Relaxed structures: amorphous Si38Ba35B27 oxide

A learned potential made each cell by melting and quenching, and DFT then relaxed it at 0 K.

A cell of the glass, with its volume free (B10Ba14O59Si15), relaxed in r2SCAN+rVV10:
98
Lattice="11.316 0 0 0 11.316 0 0 0 11.316" pbc="T T T"
O 5.538 10.897 0.102
O 0.673 9.555 0.214
O 1.931 0.672 0.277
Si 6.191 1.054 0.544
O 10.855 1.148 0.499
O 3.424 9.938 0.53
Si 1.883 10.457 0.768
O 7.747 0.822 0.856
O 7.865 8.313 0.886
O 0.148 5.714 1.019
O 2.407 7.133 0.954
Ba 3.337 3.158 1.065
O 7.975 4.968 1.236
B 10.608 1.538 1.814
O 5.293 4.9 1.827
O 5.385 1.514 1.857
Si 1.399 6.316 1.951
O 9.788 2.544 2.128
Si 6.791 5.141 2.313
O 1.79 10.368 2.397
Si 7.765 8.114 2.467
O 11.121 0.747 2.84
O 2.046 5.11 2.75
O 6.909 6.725 2.872
O 0.62 7.375 2.93
O 9.292 7.705 3.036
Ba 4.534 10.559 2.993
O 7.059 9.329 3.248
Ba 10.024 4.768 3.269
Si 0.633 10.83 3.439
Ba 7.716 1.297 3.519
O 7.16 4.121 3.569
Si 10.702 8.059 3.733
O 2.915 2.006 3.816
O 10.891 9.662 3.753
Ba 4.052 4.339 4.242
O 3.533 8.793 4.568
O 1.429 11.254 4.784
Si 2.236 1.348 5.071
O 5.434 0.261 5.198
O 10.664 7.359 5.197
B 2.679 8.003 5.183
O 9.674 1.596 5.322
Si 7.221 4.249 5.265
Ba 5.994 7.972 5.257
O 8.744 4.71 5.525
O 3.013 6.657 5.474
O 6.094 5.352 5.658
O 1.456 8.419 5.724
O 1.052 2.227 5.831
O 6.821 2.777 5.759
B 4.634 0.374 6.236
B 0.396 7.539 6.197
O 3.309 0.895 6.263
Si 10.885 1.698 6.304
B 2.202 5.819 6.278
O 0.918 6.214 6.603
O 7.669 9.442 6.563
O 2.788 4.692 6.692
Ba 7.626 0.797 7.109
O 11.065 0.286 7.242
O 11.06 8.125 7.405
O 4.552 8.665 7.498
O 5.055 11.28 7.533
Ba 9.543 5.74 7.58
O 10.588 2.556 7.745
Ba 2.038 10.064 7.684
Ba 4.956 5.641 7.987
Si 7.694 8.709 7.969
O 7.302 7.151 8.078
B 10.509 8.841 8.402
Si 5.157 9.846 8.36
Si 10.657 1.097 8.655
O 9.167 8.874 8.699
Ba 1.801 3.472 8.786
O 6.673 9.611 8.962
O 9.227 0.805 9.259
O 11.302 9.57 9.27
O 6.616 4.156 9.546
O 0.625 1.102 9.615
O 4.159 10.179 9.623
O 4.293 3.504 9.727
B 5.623 3.294 9.932
O 10.41 5.029 9.911
O 1.967 8.345 9.906
O 1.662 5.8 10.186
O 4.185 6.848 10.221
B 0.625 8.712 10.329
O 11.049 7.57 10.514
O 6.044 2.095 10.606
Si 2.685 7.057 10.642
Si 0.074 5.979 10.715
Ba 6.677 6.593 10.831
B 4.384 10.363 10.948
Ba 8.863 3.076 10.966
B 0.812 1.541 11.096
O 1.119 2.882 11.177
Ba 9.229 10.228 11.179

A cell of the glass, with its volume free (B12Ba14O62Si15), relaxed in r2SCAN+rVV10:
103
Lattice="11.4842 0 0 0 11.4842 0 0 0 11.4842" pbc="T T T"
O 3.362 9.961 0.057
Si 4.545 4.282 0.185
O 10.439 7.86 0.309
O 8.185 9.254 0.531
Ba 1.332 4.356 0.7
O 10.08 5.281 0.813
O 3.606 5.442 0.813
Si 7.422 7.8 0.835
O 5.933 7.867 1.312
Ba 1.592 0.216 1.42
O 5.257 3.441 1.444
Si 10.028 6.789 1.448
Ba 8.73 0.476 1.52
O 8.947 3.264 1.53
B 9.947 4.139 1.739
O 8.458 7.049 1.9
O 3.958 1.123 2.426
Ba 4.884 10.073 2.353
O 1.688 8.86 2.566
Si 4.584 2.582 2.72
O 10.96 7.029 2.726
O 10.818 4.118 2.753
O 1.917 6.166 2.94
Ba 4.64 5.993 3.089
Si 1.016 7.453 3.142
O 9.909 9.673 3.309
O 7.109 10.754 3.445
O 1.075 1.92 3.486
O 3.609 3.567 3.53
O 10.502 0.709 3.568
O 6.033 2.337 3.57
B 1.672 9.311 4.037
B 11.377 1.736 4.103
O 0.935 10.56 4.14
Ba 8.724 3.335 4.172
Si 10.774 10.659 4.163
O 7.12 5.41 4.399
Ba 8.289 8.009 4.532
O 5.361 8.277 4.456
O 3.039 9.517 4.525
Ba 1.298 4.295 4.647
O 0.975 8.153 4.644
B 7.538 11.209 4.605
B 6.139 1.586 4.714
O 7.483 1.106 4.948
O 10.927 2.374 5.21
Ba 2.766 0.883 5.321
Si 4.119 8.62 5.391
O 5.234 1.292 5.623
O 8.086 10.426 5.621
O 10.439 10.718 5.806
Si 6.581 5.219 5.868
O 3.408 7.178 5.891
O 4.961 5.097 5.982
B 9.17 10.947 6.388
O 7.222 3.906 6.639
O 9.91 7.369 6.61
O 4.495 9.483 6.72
O 1.831 2.896 6.78
O 9.465 4.696 6.8
O 6.978 6.558 6.753
Si 4.011 6.065 6.903
B 8.461 3.858 7.333
O 2.291 10.876 7.322
O 9.004 0.088 7.521
Si 9.996 6.09 7.525
O 2.954 5.136 7.651
Ba 6.599 1.016 7.838
B 6.284 7.124 7.787
Ba 0.288 9.09 7.755
Ba 11.076 1.75 7.913
Si 3.394 9.884 7.922
O 4.977 6.799 8.019
Si 2.427 3.603 8.072
O 0.01 5.889 8.132
O 8.634 3.004 8.318
O 2.701 8.566 8.517
O 6.948 7.966 8.631
O 3.519 2.642 8.748
O 8.979 6.185 8.853
O 1.176 4.023 9.092
O 4.419 10.557 9.062
B 0.816 5.415 9.191
O 11.387 11.154 9.376
Si 8.253 7.49 9.47
O 9.277 8.751 9.662
O 5.342 1.991 10.097
B 3.84 2.189 10.099
O 1.223 6.132 10.217
O 3.172 0.935 10.502
B 11.05 0.071 10.593
Ba 3.691 7.4 10.556
Si 4.04 11.047 10.591
Ba 7.852 3.944 10.725
O 5.588 4.928 10.665
B 6.117 1.119 10.862
O 7.704 6.985 10.915
O 7.426 1.332 10.976
O 3.457 3.21 11.061
Si 9.636 9.145 11.221
O 11.214 1.221 11.276
O 5.507 11.42 11.304
O 10.411 10.51 11.461

A cell of the glass, with its volume free (B10Ba14O59Si15), relaxed in r2SCAN+rVV10:
98
Lattice="11.3772 0 0 0 11.3772 0 0 0 11.3772" pbc="T T T"
O 8.454 7.121 0.108
O 6.91 4.493 0.249
O 4.515 3.261 0.328
O 3.003 11.351 0.284
O 7.653 10.032 0.564
Si 11.135 1.746 0.713
O 0.341 0.186 0.756
O 9.575 1.956 0.79
O 3.801 6.703 0.9
Si 1.838 11.03 1.305
O 5.663 8.479 1.35
O 1.612 9.447 1.631
Si 8.71 7.068 1.675
Si 6.908 4.796 1.844
Ba 2.152 4.89 1.819
O 10.308 7.257 1.889
Si 6.944 9.429 1.867
Si 4.854 7.242 2.027
O 0.463 2.412 2.084
O 8.35 5.529 2.195
O 5.818 5.918 2.209
Ba 5.098 1.503 2.538
O 7.957 8.251 2.537
O 1.17 7.326 2.594
O 2.09 0.496 2.739
O 6.768 3.502 2.757
B 1.574 8.668 2.84
B 11.21 6.982 2.939
O 6.442 10.467 2.982
Si 0.934 1.458 3.367
O 4.182 7.433 3.437
Ba 9.312 3.247 3.455
O 11.13 5.467 3.456
O 11.022 0.716 4.003
O 1.807 9.157 4.033
O 3.591 3.773 4.051
O 10.72 7.459 4.276
O 1.384 2.507 4.471
B 10.674 6.12 4.603
Ba 4.241 9.671 4.812
Ba 5.525 5.336 4.885
O 4.969 0.931 5.019
Ba 8.226 10.066 5.125
Si 2.662 3.192 5.221
B 10.428 0.962 5.293
O 9.148 1.334 5.28
O 8.011 4.515 5.394
O 6.378 8.33 5.444
O 10.323 5.627 5.81
B 4.366 1.222 6.169
O 1.968 4.346 6.174
O 3.272 2.089 6.253
O 8.1 7.002 6.35
O 11.189 0.822 6.412
Si 8.767 5.503 6.436
B 6.855 7.594 6.438
Ba 0.955 8.113 6.393
O 10.025 9.329 6.822
O 5.431 3.863 7.113
O 3.902 8.405 7.102
Ba 7.684 2.547 7.233
O 1.657 10.415 7.188
O 7.02 11.329 7.308
O 4.659 0.589 7.399
B 4.622 7.343 7.416
O 4.068 6.076 7.501
O 6.048 7.283 7.55
Si 0.469 11.354 7.634
Si 1.731 4.462 7.776
O 8.789 4.922 7.91
B 5.842 11.298 7.951
B 9.813 9.679 8.104
Si 4.591 4.678 8.175
O 1.314 5.978 8.154
O 0.519 3.596 8.379
O 3.11 3.974 8.52
O 10.708 10.683 8.633
O 1.054 1.109 8.712
O 8.921 9.24 9.026
O 9.844 2.137 9.099
Si 0.035 2.3 9.214
Ba 3.129 9.747 9.23
O 5.616 10.815 9.212
O 1.134 8.202 9.435
O 5.289 4.858 9.641
Ba 3.678 1.633 9.747
Si 1.136 6.618 9.682
O 6.396 2.474 9.954
Ba 6.724 8.285 9.989
O 4.2 7.65 10.099
Ba 8.11 0.421 10.168
Ba 9.296 4.656 10.305
O 11.229 6.16 10.497
O 2.427 6.074 10.571
O 0.474 2.529 10.818
Si 5.743 3.711 10.752
B 3.539 6.849 10.906
Ba 10.585 8.84 11.05

A cell of the glass, with its volume free (B10Ba13O58Si15), relaxed in r2SCAN+rVV10:
96
Lattice="11.2629 0 0 0 11.2629 0 0 0 11.2629" pbc="T T T"
B 3.333 6.881 0.246
Ba 0.345 4.149 0.403
B 1.492 9.642 0.673
B 8.152 0.319 0.836
O 0.177 9.523 0.816
O 6.993 10.87 0.827
Si 5.713 9.975 1.119
O 3.266 1.263 1.183
Ba 9.403 7.817 1.2
O 6.12 8.421 1.409
O 5.682 5.81 1.549
O 3.618 7.43 1.502
O 2.262 10.114 1.705
O 0.418 6.416 1.78
O 8.594 1.041 1.896
Ba 3.358 4.053 2.025
Si 5.158 7.227 2.119
Si 3.279 0.022 2.214
O 4.789 10.599 2.309
O 8.791 5.839 2.737
O 1.032 2.934 2.755
B 8.057 1.644 3.049
O 8.992 9.418 2.981
O 6.937 2.333 3.149
O 10.177 3.95 3.066
Ba 11.173 10.895 3.172
B 9.87 5.283 3.283
Si 0.708 6.802 3.296
B 0.024 3.208 3.558
O 2.866 0.22 3.739
O 5.088 7.364 3.692
Ba 6.72 4.833 3.845
O 0.694 8.346 3.752
O 2.085 6.066 3.958
O 8.984 1.491 4.101
O 10.744 6.004 4.138
O 4.085 3.338 4.306
Si 8.161 9.643 4.323
O 6.971 10.651 4.359
Ba 3.209 8.86 4.508
Ba 5.245 1.017 4.784
O 11.111 2.692 4.869
O 7.646 8.188 5
B 2.304 6.125 5.347
Si 9.588 2.294 5.365
O 9.41 10.063 5.396
Si 3.863 3.75 5.827
O 8.667 3.523 5.866
O 3.15 5.217 5.949
O 1.815 7.106 6.124
O 5.988 6.478 6.169
Ba 10.467 7.567 6.177
Si 6.627 7.959 6.237
O 5.469 3.946 6.322
O 9.796 1.182 6.546
O 5.398 9.023 6.51
Si 9.864 10.836 6.756
O 3.241 2.812 6.956
O 0.087 10.394 7.126
B 8.742 4.147 7.212
Si 6.024 5.2 7.208
O 4.92 0.284 7.281
O 9.884 5.09 7.263
O 7.562 4.946 7.522
O 7.599 8.023 7.563
Si 5.125 10.075 7.787
O 8.865 10.315 7.971
Ba 1.169 1.829 8.139
O 8.886 3.106 8.245
O 5.135 5.394 8.516
Ba 2.555 5.976 8.562
O 3.832 9.453 8.615
Si 10.579 5.36 8.725
Si 7.839 9.226 8.674
O 11.087 6.891 8.759
O 6.392 9.942 8.812
Ba 5.049 2.32 8.952
O 0.534 4.333 8.985
Ba 10.993 9.464 9.534
Si 8.623 3.531 9.791
O 9.409 5.038 9.931
O 3.123 0.848 10.01
O 8.419 8.554 9.987
O 11.068 0.83 10.079
O 7.106 3.644 10.239
Si 3.686 9.209 10.214
Ba 6.69 6.199 10.382
O 3.958 7.589 10.405
B 9.904 1.191 10.58
O 9.53 2.541 10.734
O 2.131 9.348 10.708
O 2.633 2.976 10.948
O 8.955 0.234 10.987
B 2.945 1.66 11.062
O 4.756 10.025 11.075
O 2.646 5.796 11.255

A cell of the glass, with its volume free (B12Ba14O62Si15), relaxed in r2SCAN+rVV10:
103
Lattice="11.4939 0 0 0 11.4939 0 0 0 11.4939" pbc="T T T"
Si 0.222 0.592 0.041
O 7.565 7.455 0.127
B 6.821 10.9 0.105
O 5.702 10.206 0.207
O 10.057 0.566 0.266
O 5.596 2.68 0.569
O 8.027 10.383 0.67
O 9.539 4.327 0.805
Si 2.161 7.175 0.936
Ba 2.884 10.367 0.896
O 3.637 7.799 1.006
Ba 3.054 2.866 1.283
O 0.994 8.215 1.288
O 1.09 0.903 1.351
Si 9.204 11.26 1.412
O 0.42 3.912 1.528
O 1.99 5.765 1.841
B 10.516 4.338 1.884
B 0.754 5.207 1.882
O 11.019 5.783 2.194
Ba 6.27 8.427 2.194
O 10.181 10.261 2.168
O 8.475 0.907 2.334
Ba 7.155 3.8 2.279
O 3.942 0.728 2.559
O 9.977 3.707 3.044
O 4.56 4.135 2.982
O 6.338 11.115 3.331
Si 4.748 11.409 3.635
Si 7.599 0.619 3.698
O 6.678 6.162 3.729
Ba 10.956 8.144 3.706
O 4.179 9.828 3.699
Ba 0.161 0.61 3.794
O 8.354 7.893 3.772
O 1.501 9.914 3.782
O 7.049 1.993 4.246
B 4.501 4.105 4.228
B 7.745 6.814 4.252
O 0.883 3.773 4.393
Si 10.813 3.832 4.455
Si 2.799 9.395 4.511
O 8.677 11.214 4.573
O 2.911 7.779 4.752
O 4.575 0.491 5.184
O 10.232 2.556 5.336
O 10.201 5.165 5.253
O 4.475 4.046 5.489
B 8.831 5.091 5.544
O 1.983 1.035 5.624
O 8.157 6.269 5.586
B 2.034 7.197 5.685
B 8.447 10.447 5.686
O 8.278 3.876 5.801
B 9.005 2.643 5.989
O 0.834 7.642 6.014
O 2.981 10.079 6.027
Si 3.233 0.208 6.103
O 9.48 9.727 6.249
O 7.186 10.431 6.232
O 2.614 6.092 6.362
Ba 5.487 6.614 6.37
Ba 2.035 3.382 6.624
Ba 6.079 2.297 6.745
O 8.524 1.711 6.778
O 3.618 0.627 7.649
B 2.691 6.463 7.73
Si 6.896 9.977 7.801
O 6.166 4.762 7.949
O 6.329 8.512 7.933
Si 9.818 9.853 7.894
Ba 10.576 5.949 8.018
O 3.336 7.539 8.122
O 10.799 11.084 8.11
O 0.207 3.319 8.353
Ba 1.478 9.65 8.394
O 5.909 11.165 8.36
O 2.059 5.541 8.551
O 10.406 8.498 8.558
O 8.335 10.221 8.573
O 8.739 4.264 8.711
Si 4.431 0.006 8.988
Si 7.195 4.4 9.118
Ba 9.337 1.522 9.156
O 6.792 2.843 9.646
O 3.63 10.309 9.641
O 4.638 1.318 9.949
Si 0.515 3.368 9.908
Si 2.607 5.385 10.128
Ba 5.108 7.793 10.18
O 1.986 3.869 10.416
O 11.031 4.58 10.449
O 4.137 5.411 10.391
O 7.073 5.46 10.407
O 0.267 1.904 10.527
Si 5.968 1.923 10.734
O 9.349 6.143 10.751
O 0.668 10.717 10.825
O 1.784 6.592 10.894
O 7.007 0.657 10.982
B 7.944 6.378 10.963
B 9.948 4.968 11.152
Ba 10.376 8.683 11.351

A cell of the glass, with its volume free (B10Ba14O59Si15), relaxed in r2SCAN+rVV10:
98
Lattice="11.4491 0 0 0 11.4491 0 0 0 11.4491" pbc="T T T"
O 0.442 0.608 0.122
O 7.329 11.163 0.12
O 0.756 8.799 0.317
O 4.754 0.231 0.675
Ba 9.757 4.41 0.742
Ba 9.225 8.751 0.7
O 7.043 3.997 0.791
Si 8.407 0.692 0.937
B 6.495 2.609 0.873
O 4.857 5.496 1.023
O 5.152 2.668 1.401
B 1.292 8.407 1.588
O 7.442 1.79 1.681
Si 6.178 5.041 1.747
O 2.759 1.679 1.826
O 10.2 6.754 1.838
O 1.431 7.031 1.829
Si 4.312 1.315 1.881
O 9.243 11.214 1.912
Ba 2.921 4.323 2.113
O 7.135 6.339 2.126
O 0.323 4.741 2.448
O 1.483 9.308 2.542
Si 0.105 6.365 2.606
Ba 0.71 0.297 2.663
O 5.971 4.355 3.246
O 4.836 0.803 3.291
O 7.687 8.627 3.282
Si 6.858 7.29 3.421
Ba 7.022 11.141 3.6
O 5.218 7.352 3.876
O 10.63 1.761 4.156
O 0.138 6.822 4.155
B 6.677 3.933 4.326
O 8.058 4.015 4.422
O 3.005 3.952 4.714
Ba 0.366 4.12 4.934
O 7.15 6.561 4.952
Ba 2.244 8.421 5.042
O 5.956 3.43 5.396
Si 5.568 6.817 5.421
O 5.055 10.147 5.387
Ba 9.683 7.92 5.496
O 1.841 11.076 5.507
O 9.081 0.018 5.61
Si 10.098 1.335 5.577
Ba 4.266 1.267 5.736
Si 8.738 4.153 5.931
O 4.659 5.663 6.038
B 5.898 9.382 6.01
Si 3.201 4.829 6.052
O 9.807 5.309 6.133
O 9.391 2.666 6.296
O 2.021 5.877 6.276
O 7.251 9.701 6.332
O 6.778 0.916 6.358
O 5.538 8.069 6.462
O 11.272 0.973 6.62
Si 7.81 11.233 6.663
B 6.308 3.578 6.754
Si 1.185 0.124 6.873
O 7.508 4.289 6.988
O 0.515 8.296 6.984
O 3.142 3.741 7.311
O 2.22 1.239 7.601
O 5.675 3.073 7.784
O 10.145 9.501 7.804
B 0.158 9.207 7.994
O 0.968 10.46 8.04
O 0.727 3.374 8.194
O 8.316 11.23 8.213
Si 2.265 2.753 8.277
Ba 0.285 6.088 8.305
Ba 7.996 2.353 8.856
B 11.109 2.985 9.032
Si 9.168 10.014 8.985
Ba 5.682 8.576 9.179
O 10.986 1.622 9.284
O 3.855 6.639 9.352
O 10.247 3.881 9.499
O 7.003 6.147 9.51
O 0.203 8.652 9.452
O 8.228 8.923 9.645
O 5.414 11.228 9.616
O 2.829 2.671 9.748
Ba 4.818 4.416 9.93
B 8.176 6.344 9.925
B 3.022 7.523 9.924
O 3.26 8.852 10.096
O 9.98 10.795 10.176
Ba 2.619 11.342 10.273
O 1.719 7.073 10.355
O 9.323 6.409 10.455
B 0.929 8.223 10.512
Si 10.653 0.754 10.627
O 6.379 2.005 10.94
Si 5.925 0.387 10.971
O 9.357 1.557 11.336
